Relaxed structures: Pm-3m BaZrO3(110) on I-42d ZnSnAs2(101)

3 cells of BaZrO3(110) on 2 of ZnSnAs2(101), with [1-10] along [010]; the film is strained by +4.0% and −1.4% in the plane and −0.4% along its normal. The learned potential PET-MAD placed the film on the substrate, for up to three pairs of terminations. DFT then relaxed up to 6 Å on each side of the interface, with the rest of the substrate held and the rest of the film rigid, and the same atoms of each slab alone.

The interface (40 As, 21 Ba, 63 O, 20 Sn, 20 Zn and 21 Zr atoms), relaxed in r2SCAN+rVV10:
185
Lattice="5.8506 0 0 0 13.0893 0 0 0 60.48" pbc="T T F"
As 1.704 2.165 6.57
Zn 0.044 0.653 7.124
Zn 0.465 3.813 7.848
As 1.624 5.968 7.852
As 4.279 12.252 7.935
Sn 2.922 1.294 8.71
Sn 0.326 7.775 9.159
As 1.692 9.927 9.168
As 4.544 3.259 9.415
Sn 2.955 5.232 10.004
Sn 5.843 11.761 10.008
As 1.464 0.705 10.828
As 4.315 7.309 10.868
Zn 2.841 9.264 11.282
Zn 0.029 2.613 11.358
As 1.333 4.598 11.988
As 4.239 11.142 11.995
Zn 2.925 0.01 12.642
Zn 0 6.555 12.642
As 4.388 1.912 13.173
As 1.463 8.457 13.173
Sn 2.925 3.936 13.951
Sn 0 10.481 13.951
As 4.526 5.899 14.605
As 1.6 12.444 14.605
Sn 0 1.318 15.259
Sn 2.925 7.862 15.259
As 1.463 3.342 16.036
As 4.388 9.887 16.036
Zn 0 5.244 16.567
Zn 2.925 11.789 16.567
As 4.25 0.662 17.222
As 1.325 7.207 17.222
Zn 2.925 2.625 17.876
Zn 0 9.17 17.876
As 4.388 4.527 18.407
As 1.463 11.072 18.407
Sn 0 0.007 19.184
Sn 2.925 6.551 19.184
As 1.6 1.97 19.839
As 4.526 8.515 19.839
Sn 0 3.933 20.493
Sn 2.925 10.478 20.493
As 1.463 5.957 21.27
As 4.388 12.502 21.27
Zn 2.925 1.314 21.801
Zn 0 7.859 21.801
As 4.25 3.277 22.455
As 1.325 9.822 22.455
Zn 2.925 5.24 23.11
Zn 0 11.785 23.11
As 1.463 0.597 23.641
As 4.388 7.142 23.641
Sn 0 2.622 24.418
Sn 2.925 9.167 24.418
As 1.6 4.585 25.072
As 4.526 11.13 25.072
Sn 2.925 0.003 25.726
Sn 0 6.548 25.726
As 4.388 2.028 26.504
As 1.463 8.573 26.504
Zn 2.925 3.929 27.035
Zn 0 10.474 27.035
As 4.267 5.868 27.706
As 1.304 12.469 27.651
Zn 2.901 7.799 28.333
Zn 5.773 1.269 28.431
As 4.307 9.752 28.741
As 1.405 3.215 28.88
Sn 2.947 11.842 29.571
Sn 0.011 5.286 29.713
As 1.641 7.207 30.346
As 4.624 0.547 30.57
Sn 3.24 2.692 30.619
Sn 5.825 9.219 30.773
As 1.205 11.436 31.443
As 4.555 4.533 31.879
Zn 2.986 6.451 32.288
Zn 2.616 9.888 32.523
As 4.486 8.467 32.819
O 2.15 5.717 33.925
O 1.91 1.181 34.131
O 1.857 9.808 34.306
Ba 0.714 3.326 34.88
Ba 0.679 12.042 34.958
Ba 0.726 7.657 35.237
Zr 3.445 1.106 35.29
O 3.643 3.313 35.284
O 3.695 12.03 35.27
Zr 3.518 5.471 35.359
Zr 3.545 9.804 35.392
O 3.62 7.647 35.603
O 5.352 1.17 36.4
O 5.352 5.434 36.401
O 5.358 9.891 36.457
O 2.4 1.098 36.939
O 2.328 5.388 36.882
O 2.421 9.878 37.004
Zr 0.638 1.123 38.115
Zr 0.638 5.449 38.149
O 0.654 7.646 38.142
O 0.646 3.296 38.207
Ba 3.568 3.26 38.205
Zr 0.658 9.876 38.15
O 0.643 12.038 38.181
Ba 3.574 12.041 38.219
Ba 3.55 7.664 38.265
O 2.117 1.117 39.631
O 5.043 1.117 39.631
O 2.117 5.48 39.631
O 5.043 5.48 39.631
O 2.117 9.843 39.631
O 5.043 9.843 39.631
Zr 3.58 1.117 41.109
Ba 0.655 3.298 41.109
O 3.58 3.298 41.109
Zr 3.58 5.48 41.109
Ba 0.655 7.661 41.109
O 3.58 7.661 41.109
Zr 3.58 9.843 41.109
Ba 0.655 12.024 41.109
O 3.58 12.024 41.109
O 2.117 1.117 42.587
O 5.043 1.117 42.587
O 2.117 5.48 42.587
O 5.043 5.48 42.587
O 2.117 9.843 42.587
O 5.043 9.843 42.587
Zr 0.655 1.117 44.065
O 0.655 3.298 44.065
Ba 3.58 3.298 44.065
Zr 0.655 5.48 44.065
O 0.655 7.661 44.065
Ba 3.58 7.661 44.065
Zr 0.655 9.843 44.065
O 0.655 12.024 44.065
Ba 3.58 12.024 44.065
O 2.117 1.117 45.542
O 5.043 1.117 45.542
O 2.117 5.48 45.542
O 5.043 5.48 45.542
O 2.117 9.843 45.542
O 5.043 9.843 45.542
Zr 3.58 1.117 47.02
Ba 0.655 3.298 47.02
O 3.58 3.298 47.02
Zr 3.58 5.48 47.02
Ba 0.655 7.661 47.02
O 3.58 7.661 47.02
Zr 3.58 9.843 47.02
Ba 0.655 12.024 47.02
O 3.58 12.024 47.02
O 2.117 1.117 48.498
O 5.043 1.117 48.498
O 2.117 5.48 48.498
O 5.043 5.48 48.498
O 2.117 9.843 48.498
O 5.043 9.843 48.498
Ba 3.569 3.301 49.925
Ba 3.569 7.664 49.925
Ba 3.569 12.027 49.925
Zr 0.631 1.121 49.994
O 0.661 3.299 49.987
Zr 0.631 5.484 49.994
O 0.661 7.662 49.987
Zr 0.631 9.847 49.994
O 0.661 12.025 49.987
O 2.376 1.117 51.197
O 2.376 5.48 51.197
O 2.376 9.843 51.197
O 5.289 1.116 51.662
O 5.289 5.479 51.662
O 5.289 9.842 51.662
Zr 3.407 1.123 52.852
O 3.697 3.298 52.911
Zr 3.407 5.486 52.852
O 3.697 7.661 52.911
Zr 3.407 9.849 52.852
O 3.697 12.024 52.911
Ba 0.673 3.303 52.991
Ba 0.673 7.666 52.991
Ba 0.673 12.03 52.991
O 1.826 1.116 53.942
O 1.826 5.479 53.942
O 1.826 9.842 53.942

The strained slab of Pm-3m BaZrO3(110) alone (21 Ba, 63 O and 21 Zr atoms), relaxed in r2SCAN+rVV10:
105
Lattice="5.8506 0 0 0 13.0893 0 0 0 33.6" pbc="T T F"
O 1.851 1.121 6.926
O 1.851 5.485 6.926
O 1.851 9.848 6.926
Ba 0.68 3.305 7.869
Ba 0.68 7.668 7.869
Ba 0.68 12.032 7.869
Zr 3.419 1.125 8.028
O 3.697 3.302 7.985
Zr 3.419 5.489 8.028
O 3.697 7.665 7.985
Zr 3.419 9.852 8.028
O 3.698 12.028 7.985
O 5.302 1.12 9.201
O 5.301 5.483 9.202
O 5.302 9.846 9.201
O 2.38 1.121 9.676
O 2.38 5.485 9.676
O 2.38 9.848 9.676
Zr 0.635 1.126 10.876
O 0.662 3.302 10.887
Ba 3.572 3.306 10.947
Zr 0.635 5.489 10.876
O 0.662 7.665 10.886
Ba 3.573 7.669 10.947
Zr 0.635 9.852 10.876
O 0.661 12.028 10.886
Ba 3.573 12.033 10.947
O 2.12 1.121 12.369
O 5.045 1.121 12.369
O 2.12 5.484 12.369
O 5.045 5.484 12.369
O 2.12 9.847 12.369
O 5.045 9.847 12.369
Zr 3.582 1.121 13.847
Ba 0.657 3.303 13.847
O 3.582 3.303 13.847
Zr 3.582 5.484 13.847
Ba 0.657 7.666 13.847
O 3.582 7.666 13.847
Zr 3.582 9.847 13.847
Ba 0.657 12.029 13.847
O 3.582 12.029 13.847
O 2.12 1.121 15.325
O 5.045 1.121 15.325
O 2.12 5.484 15.325
O 5.045 5.484 15.325
O 2.12 9.847 15.325
O 5.045 9.847 15.325
Zr 0.657 1.121 16.802
O 0.657 3.303 16.802
Ba 3.582 3.303 16.802
Zr 0.657 5.484 16.802
O 0.657 7.666 16.802
Ba 3.582 7.666 16.802
Zr 0.657 9.847 16.802
O 0.657 12.029 16.802
Ba 3.582 12.029 16.802
O 2.12 1.121 18.28
O 5.045 1.121 18.28
O 2.12 5.484 18.28
O 5.045 5.484 18.28
O 2.12 9.847 18.28
O 5.045 9.847 18.28
Zr 3.582 1.121 19.758
Ba 0.657 3.303 19.758
O 3.582 3.303 19.758
Zr 3.582 5.484 19.758
Ba 0.657 7.666 19.758
O 3.582 7.666 19.758
Zr 3.582 9.847 19.758
Ba 0.657 12.029 19.758
O 3.582 12.029 19.758
O 2.12 1.121 21.236
O 5.045 1.121 21.236
O 2.12 5.484 21.236
O 5.045 5.484 21.236
O 2.12 9.847 21.236
O 5.045 9.847 21.236
Zr 0.633 1.126 22.732
O 0.664 3.304 22.724
Ba 3.572 3.306 22.663
Zr 0.633 5.489 22.732
O 0.664 7.667 22.724
Ba 3.572 7.669 22.663
Zr 0.633 9.852 22.732
O 0.664 12.03 22.724
Ba 3.572 12.032 22.663
O 2.379 1.121 23.935
O 2.379 5.484 23.935
O 2.379 9.847 23.935
O 5.292 1.12 24.4
O 5.292 5.483 24.4
O 5.292 9.846 24.4
Zr 3.41 1.128 25.59
O 3.7 3.302 25.649
Zr 3.41 5.491 25.59
O 3.7 7.665 25.649
Zr 3.41 9.854 25.59
O 3.7 12.028 25.649
Ba 0.675 3.308 25.729
Ba 0.675 7.671 25.729
Ba 0.675 12.034 25.729
O 1.828 1.121 26.68
O 1.828 5.484 26.68
O 1.828 9.847 26.68
